Relaxed structures from a DFT study of Hf in place of Al at the 180° domain wall on (21-30) in wurtzite AlN

They can include metastable forms and reference structures, such as a clean host or a free molecule. Learned potentials proposed many of the starting structures, and made any amorphous part.

The defect with the wall at one place (Al107HfN108, charge +1), relaxed in r2SCAN+rVV10:
216
Lattice="9.9454 0 0 0 8.2116 0 -0.0002 2.931 27.5021" pbc="T T T"
N 2.635 0.239 0.381
N 7.607 0.241 0.385
Al 4.55 0.251 0.394
Al 9.521 0.251 0.401
N 0.149 1.982 0.722
Al 2.064 1.968 0.729
N 5.12 1.983 0.719
Al 7.035 1.97 0.731
N 2.632 5.526 1.401
Al 4.551 5.529 1.415
N 7.604 5.527 1.403
Al 9.523 5.529 1.418
N 0.163 7.277 1.719
Al 2.049 7.271 1.712
N 5.135 7.277 1.716
Al 7.02 7.271 1.714
N 2.647 2.589 2.393
Al 4.536 2.587 2.393
N 7.619 2.59 2.394
Al 9.509 2.587 2.394
N 0.161 4.339 2.732
Al 2.051 4.345 2.728
N 5.133 4.34 2.731
Al 7.024 4.345 2.729
N 2.643 7.866 3.404
Al 4.538 7.868 3.412
N 7.615 7.866 3.405
Al 9.511 7.868 3.414
N 0.157 1.413 3.745
Al 2.054 1.411 3.748
N 5.129 1.413 3.745
Al 7.026 1.411 3.748
N 2.644 4.93 4.42
Al 4.539 4.929 4.425
N 7.616 4.93 4.421
Al 9.512 4.929 4.425
N 0.157 6.688 4.756
Al 2.055 6.689 4.755
N 5.13 6.688 4.756
Al 7.028 6.689 4.756
N 2.643 1.999 5.438
Al 4.542 1.998 5.438
N 7.616 1.999 5.438
Al 9.514 1.998 5.438
N 0.157 3.757 5.773
Al 2.053 3.758 5.768
N 5.13 3.757 5.774
Al 7.026 3.758 5.769
N 2.643 7.274 6.449
Al 4.54 7.276 6.446
N 7.616 7.274 6.449
Al 9.513 7.276 6.444
N 0.156 0.821 6.789
Al 2.052 0.819 6.781
N 5.129 0.821 6.79
Al 7.025 0.82 6.781
N 2.648 4.347 7.462
Al 4.538 4.342 7.465
N 7.62 4.348 7.463
Al 9.511 4.342 7.464
N 0.161 6.098 7.796
Al 2.05 6.1 7.799
N 5.133 6.098 7.8
Al 7.022 6.1 7.799
N 2.65 1.409 8.479
Al 4.535 1.415 8.482
N 7.622 1.41 8.479
Al 9.507 1.415 8.48
N 0.147 3.159 8.788
Al 2.066 3.157 8.777
N 5.117 3.16 8.792
Al 7.037 3.158 8.777
N 2.635 6.704 9.473
Al 4.55 6.718 9.464
N 7.606 6.707 9.47
Al 9.521 6.719 9.457
N 0.15 8.446 9.811
Al 2.064 8.435 9.8
N 5.121 8.448 9.815
Al 7.035 8.437 9.799
Al 0.248 3.769 10.554
N 2.162 3.757 10.563
Al 5.221 3.77 10.561
N 7.134 3.759 10.563
Al 2.737 5.487 10.893
N 4.65 5.501 10.901
Al 7.707 5.489 10.889
N 9.622 5.5 10.888
Al 0.247 9.047 11.579
N 2.167 9.044 11.586
Al 5.221 9.048 11.584
N 7.14 9.046 11.585
Al 2.753 2.578 11.878
N 4.639 2.586 11.901
Al 7.724 2.578 11.876
N 9.61 2.583 11.891
Al 0.269 6.108 12.536
N 2.158 6.108 12.574
Al 5.238 6.108 12.557
N 7.127 6.109 12.569
Al 2.754 7.863 12.897
N 4.643 7.859 12.918
Al 7.723 7.862 12.894
N 9.615 7.853 12.908
Al 0.267 3.172 13.567
N 2.162 3.173 13.589
Al 5.24 3.175 13.582
N 7.137 3.174 13.588
Al 2.756 4.929 13.911
N 4.649 4.934 13.929
Al 7.723 4.933 13.903
N 9.622 4.935 13.896
Al 0.271 8.441 14.582
N 2.164 8.446 14.609
Al 5.241 8.449 14.597
N 7.138 8.445 14.604
Al 2.757 1.995 14.925
N 4.652 1.998 14.944
Al 7.723 1.991 14.922
N 9.623 1.981 14.919
Al 0.278 5.535 15.547
N 2.171 5.516 15.626
Al 5.244 5.529 15.602
N 7.135 5.53 15.606
Al 2.76 7.282 15.954
N 4.653 7.281 15.966
Al 7.727 7.283 15.95
N 9.632 7.278 15.969
Al 0.28 2.555 16.581
N 2.174 2.59 16.638
Al 5.244 2.572 16.629
N 7.136 2.572 16.631
N 9.584 4.31 16.841
Al 2.806 4.338 16.944
Al 7.678 4.332 16.922
N 4.694 4.348 16.981
Al 0.279 7.924 17.634
Al 5.247 7.874 17.646
N 7.141 7.878 17.648
N 2.173 7.865 17.665
Al 2.763 9.632 17.997
N 4.654 9.627 18
Al 7.729 9.635 17.994
N 9.635 9.668 17.997
Hf 0.204 4.933 18.676
N 2.248 4.931 18.677
Al 5.273 4.931 18.678
N 7.224 4.93 18.677
Al 2.806 6.724 19.026
N 4.695 6.695 19.019
Al 7.679 6.745 19.032
N 9.587 6.838 19.048
Al 0.278 10.159 19.727
N 2.173 10.211 19.7
Al 5.246 10.193 19.699
N 7.14 10.189 19.697
N 4.694 3.758 20.037
Al 2.805 3.739 20.065
Al 7.678 3.725 20.083
N 9.584 3.672 20.148
N 2.174 7.274 20.711
Al 5.244 7.28 20.737
N 7.135 7.279 20.733
Al 0.28 7.309 20.773
Al 2.762 9.038 21.072
N 4.653 9.038 21.058
Al 7.726 9.036 21.079
N 9.625 9.038 21.09
N 2.171 4.338 21.729
Al 0.277 4.328 21.811
Al 5.243 4.345 21.757
N 7.134 4.343 21.752
Al 2.759 6.102 22.086
N 4.651 6.102 22.073
Al 7.726 6.101 22.09
N 9.63 6.094 22.072
Al 0.268 9.625 22.789
N 2.165 9.621 22.754
Al 5.239 9.622 22.767
N 7.137 9.624 22.757
Al 2.758 3.166 23.106
N 4.65 3.171 23.091
Al 7.724 3.168 23.115
N 9.621 3.165 23.127
Al 0.266 6.688 23.788
N 2.162 6.684 23.764
Al 5.239 6.689 23.779
N 7.138 6.685 23.769
Al 2.754 8.442 24.115
N 4.65 8.446 24.106
Al 7.724 8.444 24.118
N 9.62 8.442 24.115
Al 0.267 3.754 24.823
N 2.157 3.759 24.783
Al 5.237 3.755 24.802
N 7.126 3.76 24.789
Al 2.754 5.513 25.136
N 4.643 5.512 25.118
Al 7.724 5.512 25.139
N 9.615 5.511 25.125
Al 0.266 9.038 25.824
N 2.152 9.032 25.796
Al 5.239 9.04 25.816
N 7.124 9.033 25.799
Al 2.736 10.78 26.114
N 4.654 10.784 26.112
Al 7.706 10.781 26.119
N 9.626 10.781 26.123
Al 0.249 6.131 26.804
N 2.163 6.117 26.793
Al 5.222 6.13 26.8
N 7.136 6.118 26.796
Al 2.736 7.847 27.135
Al 7.707 7.848 27.137
N 4.648 7.86 27.132
N 9.621 7.859 27.137

The defect with the wall at one place (Al107HfN108, charge +1), relaxed in r2SCAN+rVV10:
216
Lattice="9.9454 0 0 0 8.2116 0 -0.0002 2.931 27.5021" pbc="T T T"
N 2.65 0.24 0.368
N 7.622 0.239 0.369
Al 4.564 0.252 0.366
Al 9.536 0.251 0.36
N 0.163 1.981 0.694
Al 2.078 1.971 0.695
N 5.135 1.982 0.707
Al 7.047 1.969 0.699
N 2.645 5.527 1.39
Al 4.564 5.53 1.39
N 7.618 5.526 1.392
Al 9.538 5.529 1.384
N 0.175 7.277 1.696
Al 2.061 7.272 1.682
N 5.146 7.279 1.706
Al 7.032 7.271 1.683
Al 9.516 2.59 2.342
N 2.659 2.591 2.374
Al 4.547 2.589 2.363
N 7.628 2.59 2.38
N 0.17 4.335 2.714
Al 2.063 4.344 2.699
N 5.142 4.341 2.723
Al 7.032 4.345 2.703
N 2.648 7.867 3.394
Al 4.545 7.869 3.388
N 7.623 7.866 3.395
Al 9.519 7.866 3.372
N 0.164 1.417 3.701
Al 2.062 1.415 3.709
N 5.136 1.415 3.734
Al 7.03 1.411 3.716
N 2.648 4.927 4.409
Al 4.544 4.931 4.403
N 7.621 4.928 4.415
Al 9.515 4.923 4.387
N 0.162 6.674 4.725
Al 2.063 6.685 4.728
N 5.134 6.691 4.75
Al 7.028 6.688 4.731
N 2.651 2.012 5.412
Al 4.542 2.011 5.408
N 7.614 1.998 5.431
Al 9.508 2.017 5.353
N 0.153 3.76 5.775
Al 2.059 3.765 5.756
N 5.133 3.763 5.772
Al 7.026 3.764 5.76
Al 9.505 7.248 6.387
N 2.65 7.265 6.437
Al 4.542 7.266 6.435
N 7.611 7.283 6.444
N 0.202 0.792 6.648
Al 2.108 0.814 6.729
N 5.092 0.829 6.787
Al 6.979 0.82 6.75
Al 9.506 4.405 7.441
N 7.612 4.347 7.471
N 2.645 4.359 7.454
Al 4.539 4.355 7.452
N 0.15 6.149 7.803
Al 2.057 6.116 7.8
N 5.131 6.109 7.807
Al 7.022 6.113 7.804
N 2.562 1.412 8.483
Al 4.512 1.412 8.484
N 7.536 1.412 8.483
Hf 9.58 1.415 8.482
Al 2.106 3.226 8.838
N 5.09 3.176 8.825
Al 6.979 3.206 8.832
N 0.198 3.319 8.854
Al 9.507 6.641 9.534
N 2.645 6.671 9.503
Al 4.539 6.675 9.505
N 7.612 6.693 9.506
N 5.091 8.451 9.843
Al 2.106 8.418 9.889
Al 6.979 8.432 9.872
N 0.2 8.366 9.954
N 2.65 3.76 10.539
Al 4.541 3.761 10.543
N 7.611 3.755 10.517
Al 9.505 3.79 10.579
N 0.16 5.519 10.897
Al 2.059 5.517 10.885
N 5.132 5.519 10.864
Al 7.023 5.52 10.879
N 7.613 9.031 11.536
N 2.651 9.036 11.558
Al 4.542 9.038 11.564
Al 9.508 9.021 11.617
N 0.155 2.575 11.879
Al 2.059 2.583 11.896
N 5.134 2.584 11.88
Al 7.026 2.583 11.892
N 2.648 6.106 12.564
Al 4.546 6.104 12.573
N 7.62 6.103 12.56
Al 9.517 6.107 12.596
N 0.164 7.858 12.934
Al 2.061 7.861 12.921
N 5.135 7.864 12.898
Al 7.026 7.859 12.912
N 2.647 3.167 13.575
Al 4.545 3.171 13.585
N 7.623 3.166 13.57
Al 9.519 3.17 13.595
N 0.164 4.923 13.922
Al 2.061 4.925 13.925
N 5.135 4.927 13.912
Al 7.03 4.924 13.922
Al 4.548 8.448 14.608
Al 9.517 8.448 14.63
N 2.658 8.453 14.595
N 7.627 8.453 14.589
N 0.17 1.992 14.931
Al 2.06 1.994 14.946
N 5.142 1.993 14.925
Al 7.031 1.994 14.942
N 2.66 5.515 15.605
Al 4.546 5.521 15.623
N 7.632 5.514 15.603
Al 9.518 5.52 15.63
N 0.158 7.263 15.93
Al 2.078 7.263 15.925
N 5.131 7.265 15.918
Al 7.048 7.262 15.92
N 2.649 2.6 16.602
Al 4.563 2.612 16.606
N 7.621 2.599 16.599
Al 9.535 2.613 16.611
N 0.163 4.34 16.943
Al 2.077 4.33 16.944
N 5.136 4.341 16.938
Al 7.049 4.329 16.941
Al 0.264 7.876 17.709
N 2.177 7.865 17.693
Al 5.234 7.876 17.702
N 7.149 7.863 17.689
Al 2.75 9.594 18.039
N 4.664 9.607 18.028
Al 7.72 9.593 18.038
N 9.635 9.606 18.03
Al 0.261 4.942 18.726
N 2.18 4.94 18.712
Al 5.233 4.942 18.723
N 7.153 4.939 18.71
Al 2.764 6.684 19.022
N 4.649 6.69 19.024
Al 7.736 6.684 19.021
N 9.621 6.689 19.027
Al 0.275 10.212 19.702
N 2.165 10.214 19.703
Al 5.248 10.212 19.701
N 7.138 10.213 19.702
Al 2.761 3.758 20.037
N 4.651 3.752 20.039
Al 7.733 3.757 20.036
N 9.623 3.752 20.04
Al 0.273 7.28 20.722
N 2.169 7.279 20.713
Al 5.246 7.28 20.72
N 7.141 7.279 20.712
Al 2.758 9.036 21.056
N 4.655 9.037 21.053
Al 7.73 9.035 21.056
N 9.627 9.037 21.053
Al 0.272 4.342 21.733
N 2.168 4.343 21.729
Al 5.245 4.342 21.733
N 7.14 4.343 21.728
Al 2.757 6.102 22.064
N 4.654 6.101 22.064
Al 7.729 6.102 22.063
N 9.627 6.101 22.064
Al 0.27 9.622 22.746
N 2.168 9.623 22.746
Al 5.242 9.622 22.746
N 7.141 9.623 22.746
Al 2.759 3.171 23.077
N 4.654 3.17 23.081
Al 7.731 3.171 23.076
N 9.627 3.17 23.081
Al 0.272 6.689 23.752
N 2.168 6.687 23.756
Al 5.244 6.689 23.753
N 7.141 6.687 23.757
Al 2.759 8.444 24.089
N 4.655 8.445 24.098
Al 7.732 8.444 24.089
N 9.628 8.445 24.097
Al 0.274 3.755 24.771
N 2.164 3.761 24.771
Al 5.247 3.755 24.773
N 7.137 3.76 24.77
Al 2.763 5.513 25.106
N 4.652 5.511 25.108
Al 7.734 5.513 25.107
N 9.624 5.511 25.104
Al 0.277 9.04 25.788
N 2.163 9.035 25.787
Al 5.25 9.04 25.789
N 7.135 9.034 25.786
Al 2.747 10.783 26.085
N 4.667 10.785 26.1
Al 7.718 10.782 26.084
N 9.637 10.784 26.096
Al 0.264 6.132 26.765
N 2.178 6.12 26.778
Al 5.234 6.131 26.771
N 7.149 6.117 26.781
Al 2.75 7.85 27.107
Al 7.72 7.848 27.107
N 4.664 7.86 27.122
N 9.634 7.859 27.118

The defect with the wall at one place (Al107HfN108, charge +1), relaxed in r2SCAN+rVV10:
216
Lattice="9.9454 0 0 0 8.2116 0 -0.0002 2.931 27.5021" pbc="T T T"
N 2.642 0.24 0.373
N 7.615 0.24 0.374
Al 4.556 0.251 0.378
Al 9.529 0.251 0.378
N 0.155 1.981 0.712
Al 2.07 1.969 0.713
N 5.128 1.981 0.712
Al 7.042 1.969 0.714
N 2.639 5.527 1.394
Al 4.559 5.529 1.399
N 7.612 5.527 1.394
Al 9.531 5.529 1.398
N 0.17 7.277 1.706
Al 2.055 7.271 1.696
N 5.142 7.277 1.707
Al 7.028 7.271 1.696
N 2.653 2.589 2.385
Al 4.543 2.587 2.377
N 7.626 2.589 2.386
Al 9.516 2.587 2.375
N 0.168 4.339 2.719
Al 2.058 4.344 2.711
N 5.14 4.339 2.723
Al 7.03 4.344 2.711
N 2.65 7.865 3.396
Al 4.545 7.867 3.396
N 7.622 7.866 3.397
Al 9.518 7.867 3.394
N 0.164 1.412 3.734
Al 2.061 1.41 3.73
N 5.136 1.412 3.737
Al 7.033 1.41 3.731
N 2.651 4.93 4.411
Al 4.546 4.929 4.408
N 7.623 4.93 4.411
Al 9.518 4.929 4.402
N 0.164 6.687 4.746
Al 2.062 6.688 4.739
N 5.136 6.688 4.749
Al 7.034 6.689 4.74
N 2.65 1.998 5.43
Al 4.548 1.997 5.422
N 7.623 1.998 5.431
Al 9.521 1.996 5.418
Al 2.06 3.757 5.749
Al 7.031 3.757 5.75
N 0.164 3.756 5.754
N 5.136 3.757 5.765
N 2.649 7.273 6.442
Al 4.546 7.275 6.432
N 7.622 7.273 6.443
Al 9.519 7.274 6.427
N 0.161 0.819 6.778
Al 2.058 0.818 6.763
N 5.136 0.821 6.784
Al 7.032 0.819 6.767
Al 4.544 4.343 7.448
Al 9.514 4.342 7.431
N 2.656 4.348 7.45
N 7.625 4.347 7.452
N 0.165 6.091 7.788
Al 2.056 6.098 7.785
N 5.138 6.098 7.796
Al 7.027 6.099 7.786
N 2.657 1.407 8.469
Al 4.542 1.413 8.467
N 7.626 1.411 8.478
Al 9.513 1.413 8.46
N 0.162 3.161 8.754
Al 2.082 3.156 8.755
N 5.116 3.162 8.786
Al 7.036 3.161 8.759
Al 9.524 6.711 9.442
N 2.637 6.697 9.469
Al 4.552 6.714 9.455
N 7.613 6.704 9.468
N 0.166 8.432 9.784
Al 2.08 8.431 9.781
N 5.118 8.446 9.811
Al 7.032 8.432 9.788
Al 0.253 3.791 10.49
Al 5.224 3.782 10.547
N 7.13 3.776 10.547
N 2.164 3.757 10.56
Al 2.74 5.492 10.897
N 4.65 5.506 10.907
Al 7.706 5.5 10.896
N 9.628 5.506 10.911
Al 0.253 9.018 11.535
N 2.171 9.049 11.58
Al 5.222 9.036 11.583
N 7.133 9.033 11.58
Al 7.675 2.569 11.834
N 9.565 2.55 11.755
Al 2.797 2.572 11.852
N 4.675 2.589 11.901
N 2.16 6.11 12.585
Al 5.24 6.117 12.563
N 7.127 6.124 12.572
Al 0.274 6.167 12.551
Al 2.755 7.874 12.913
N 4.641 7.864 12.924
Al 7.721 7.877 12.914
N 9.62 7.905 12.922
Hf 0.197 3.177 13.593
N 2.24 3.174 13.595
Al 5.267 3.175 13.599
N 7.217 3.173 13.595
N 4.687 4.938 13.94
Al 2.798 4.965 13.946
Al 7.672 4.986 13.953
N 9.581 5.08 13.969
Al 0.274 8.402 14.65
Al 5.241 8.434 14.622
N 7.133 8.43 14.619
N 2.167 8.451 14.619
Al 2.798 1.98 14.983
N 4.688 1.999 14.956
Al 7.672 1.968 15
N 9.58 1.917 15.065
N 2.169 5.516 15.631
Al 5.239 5.521 15.657
N 7.13 5.521 15.653
Al 0.276 5.551 15.693
Al 2.758 7.28 15.992
N 4.649 7.279 15.978
Al 7.721 7.277 15.999
N 9.62 7.28 16.011
N 2.168 2.579 16.649
Al 0.274 2.571 16.73
Al 5.24 2.587 16.677
N 7.132 2.584 16.672
Al 2.756 4.343 17.005
N 4.648 4.344 16.993
Al 7.723 4.343 17.009
N 9.627 4.336 16.992
Al 0.267 7.867 17.707
N 2.163 7.863 17.672
Al 5.238 7.864 17.685
N 7.135 7.865 17.677
Al 2.756 9.618 18.029
N 4.649 9.622 18.011
Al 7.721 9.62 18.037
N 9.619 9.617 18.046
Al 0.265 4.93 18.709
N 2.161 4.929 18.683
Al 5.238 4.931 18.699
N 7.137 4.929 18.688
Al 2.752 6.688 19.038
N 4.648 6.689 19.024
Al 7.722 6.689 19.041
N 9.62 6.685 19.033
Al 0.266 10.208 19.738
N 2.162 10.209 19.706
Al 5.235 10.209 19.718
N 7.131 10.21 19.711
N 4.647 3.757 20.039
N 9.619 3.756 20.045
Al 2.751 3.757 20.051
Al 7.721 3.756 20.055
Al 0.263 7.274 20.735
N 2.16 7.276 20.718
Al 5.236 7.276 20.729
N 7.133 7.276 20.72
Al 2.75 9.033 21.068
N 4.646 9.034 21.057
Al 7.721 9.034 21.072
N 9.618 9.031 21.068
Al 0.263 4.343 21.746
N 2.16 4.344 21.731
Al 5.235 4.343 21.742
N 7.132 4.344 21.734
Al 2.749 6.101 22.079
N 4.646 6.101 22.07
Al 7.721 6.101 22.081
N 9.618 6.1 22.074
Al 0.262 9.62 22.765
N 2.16 9.622 22.751
Al 5.234 9.621 22.759
N 7.132 9.622 22.753
Al 2.75 3.17 23.089
N 4.646 3.17 23.084
Al 7.722 3.17 23.091
N 9.618 3.169 23.087
Al 0.263 6.688 23.77
N 2.16 6.686 23.763
Al 5.235 6.688 23.767
N 7.132 6.687 23.764
Al 2.751 8.443 24.104
N 4.646 8.445 24.103
Al 7.723 8.443 24.105
N 9.619 8.444 24.106
Al 0.265 3.755 24.787
N 2.156 3.76 24.775
Al 5.237 3.755 24.785
N 7.128 3.76 24.776
Al 2.753 5.512 25.122
N 4.643 5.51 25.113
Al 7.726 5.512 25.123
N 9.615 5.509 25.115
Al 0.268 9.039 25.804
N 2.154 9.034 25.792
Al 5.241 9.04 25.802
N 7.126 9.034 25.793
Al 2.738 10.782 26.098
N 4.657 10.784 26.104
Al 7.71 10.782 26.099
N 9.629 10.784 26.104
Al 0.254 6.129 26.785
N 2.168 6.117 26.787
Al 5.226 6.129 26.785
N 7.141 6.117 26.788
Al 2.74 7.848 27.12
Al 7.712 7.848 27.12
N 4.654 7.859 27.125
N 9.626 7.858 27.125

The defect with the wall at one place (Al107HfN108, charge +1), relaxed in r2SCAN+rVV10:
216
Lattice="9.9454 0 0 0 8.2116 0 -0.0002 2.931 27.5021" pbc="T T T"
N 2.642 0.24 0.374
N 7.614 0.241 0.374
Al 4.556 0.251 0.378
Al 9.528 0.251 0.378
N 0.155 1.981 0.711
Al 2.07 1.97 0.713
N 5.127 1.982 0.712
Al 7.042 1.97 0.713
N 2.639 5.527 1.395
Al 4.558 5.529 1.399
N 7.611 5.527 1.394
Al 9.531 5.529 1.399
N 0.169 7.277 1.707
Al 2.055 7.271 1.696
N 5.142 7.277 1.708
Al 7.027 7.271 1.696
N 2.653 2.589 2.385
Al 4.542 2.587 2.376
N 7.625 2.59 2.385
Al 9.515 2.587 2.375
N 0.168 4.339 2.721
Al 2.058 4.345 2.713
N 5.14 4.34 2.723
Al 7.03 4.345 2.711
N 2.649 7.865 3.397
Al 4.545 7.867 3.396
N 7.622 7.866 3.396
Al 9.517 7.867 3.395
N 0.163 1.412 3.733
Al 2.06 1.41 3.729
N 5.136 1.413 3.735
Al 7.032 1.411 3.729
N 2.65 4.93 4.414
Al 4.545 4.93 4.408
N 7.622 4.931 4.411
Al 9.518 4.93 4.404
N 0.163 6.688 4.748
Al 2.061 6.689 4.741
Al 7.034 6.69 4.74
N 5.135 6.689 4.751
N 2.65 1.998 5.427
Al 4.546 1.997 5.419
N 7.622 1.999 5.426
Al 9.519 1.996 5.415
N 0.165 3.754 5.755
Al 2.061 3.755 5.755
N 5.135 3.756 5.764
Al 7.031 3.757 5.75
N 2.648 7.276 6.446
Al 4.547 7.276 6.436
N 7.622 7.277 6.443
Al 9.52 7.275 6.433
N 0.162 0.823 6.776
Al 2.058 0.824 6.765
N 5.136 0.825 6.78
Al 7.032 0.824 6.765
Al 4.542 4.346 7.443
Al 9.517 4.343 7.427
N 2.647 4.34 7.459
N 7.621 4.343 7.45
N 0.16 6.095 7.794
Al 2.057 6.096 7.781
N 5.133 6.101 7.799
Al 7.029 6.099 7.778
N 2.652 1.414 8.469
Al 4.541 1.41 8.463
N 7.625 1.417 8.472
Al 9.517 1.406 8.458
N 0.166 3.168 8.788
Al 2.059 3.167 8.804
N 5.133 3.167 8.804
Al 7.017 3.17 8.784
N 2.651 6.678 9.491
Al 4.536 6.694 9.483
N 7.627 6.692 9.483
Al 9.513 6.688 9.474
N 0.165 8.423 9.78
Al 2.085 8.431 9.775
N 5.114 8.442 9.802
Al 7.035 8.436 9.777
Al 9.488 3.807 10.407
N 2.652 3.763 10.492
Al 4.573 3.795 10.466
N 7.584 3.79 10.466
N 0.15 5.511 10.837
Al 2.076 5.495 10.816
N 5.119 5.527 10.831
Al 7.029 5.523 10.806
Al 0.259 9.016 11.53
N 2.172 9.038 11.576
Al 5.227 9.035 11.574
N 7.133 9.026 11.571
N 9.581 2.528 11.783
Al 2.802 2.539 11.892
N 4.706 2.576 11.916
Al 7.65 2.555 11.86
N 2.171 6.111 12.607
Al 5.226 6.127 12.601
N 7.142 6.129 12.592
Al 0.256 6.175 12.588
Al 2.758 7.863 12.91
N 4.639 7.87 12.923
Al 7.725 7.872 12.908
N 9.62 7.909 12.921
Hf 0.204 3.179 13.589
N 2.245 3.171 13.597
Al 5.272 3.175 13.597
N 7.211 3.178 13.598
N 4.683 4.933 13.942
Al 2.801 4.964 13.941
Al 7.674 4.988 13.948
N 9.574 5.078 13.972
Al 5.243 8.439 14.622
N 7.135 8.434 14.615
N 2.168 8.452 14.617
Al 0.275 8.405 14.65
Al 2.801 1.977 14.989
N 4.689 2.002 14.958
Al 7.676 1.968 15.002
N 9.582 1.919 15.064
N 2.169 5.512 15.63
Al 0.277 5.55 15.695
Al 5.24 5.52 15.66
N 7.13 5.52 15.653
Al 2.757 7.278 15.989
N 4.649 7.279 15.976
Al 7.721 7.278 15.995
N 9.621 7.28 16.008
Al 0.274 2.571 16.729
N 2.169 2.579 16.651
Al 5.241 2.587 16.678
N 7.133 2.585 16.672
Al 2.756 4.343 17.006
N 4.648 4.344 16.994
Al 7.723 4.344 17.009
N 9.627 4.336 16.993
Al 0.267 7.867 17.706
N 2.163 7.862 17.671
Al 5.238 7.864 17.683
N 7.135 7.865 17.674
Al 2.756 9.617 18.029
N 4.648 9.622 18.011
Al 7.722 9.62 18.037
N 9.62 9.617 18.046
Al 0.265 4.93 18.709
N 2.161 4.928 18.684
Al 5.239 4.931 18.7
N 7.137 4.93 18.688
Al 2.752 6.688 19.037
N 4.649 6.689 19.023
Al 7.722 6.689 19.04
N 9.62 6.685 19.032
Al 0.266 10.208 19.738
N 2.162 10.209 19.706
Al 5.236 10.209 19.718
N 7.131 10.209 19.711
N 4.647 3.757 20.039
N 9.619 3.756 20.045
Al 2.751 3.757 20.051
Al 7.722 3.756 20.054
Al 0.263 7.274 20.735
N 2.16 7.276 20.717
Al 5.236 7.276 20.728
N 7.133 7.276 20.719
Al 2.751 9.033 21.069
N 4.646 9.034 21.057
Al 7.721 9.034 21.071
N 9.618 9.031 21.068
Al 0.263 4.343 21.746
N 2.16 4.343 21.732
Al 5.235 4.343 21.742
N 7.132 4.344 21.734
Al 2.749 6.101 22.079
N 4.646 6.101 22.069
Al 7.721 6.101 22.08
N 9.618 6.1 22.074
Al 0.262 9.62 22.765
N 2.16 9.622 22.751
Al 5.234 9.621 22.759
N 7.131 9.622 22.753
Al 2.75 3.17 23.089
N 4.646 3.17 23.084
Al 7.722 3.17 23.09
N 9.618 3.169 23.087
Al 0.263 6.688 23.77
N 2.16 6.686 23.763
Al 5.235 6.689 23.767
N 7.132 6.687 23.764
Al 2.751 8.443 24.104
N 4.646 8.445 24.103
Al 7.723 8.443 24.105
N 9.619 8.444 24.106
Al 0.265 3.755 24.787
N 2.155 3.76 24.775
Al 5.237 3.755 24.785
N 7.128 3.76 24.776
Al 2.753 5.512 25.122
N 4.643 5.51 25.113
Al 7.726 5.512 25.122
N 9.615 5.51 25.114
Al 0.268 9.04 25.804
N 2.154 9.034 25.792
Al 5.24 9.04 25.802
N 7.126 9.034 25.793
Al 2.737 10.782 26.099
N 4.657 10.784 26.104
Al 7.71 10.782 26.099
N 9.629 10.784 26.105
Al 0.254 6.13 26.785
N 2.168 6.118 26.787
Al 5.226 6.13 26.784
N 7.14 6.118 26.787
Al 2.74 7.848 27.121
Al 7.712 7.848 27.12
N 4.654 7.859 27.125
N 9.626 7.858 27.125
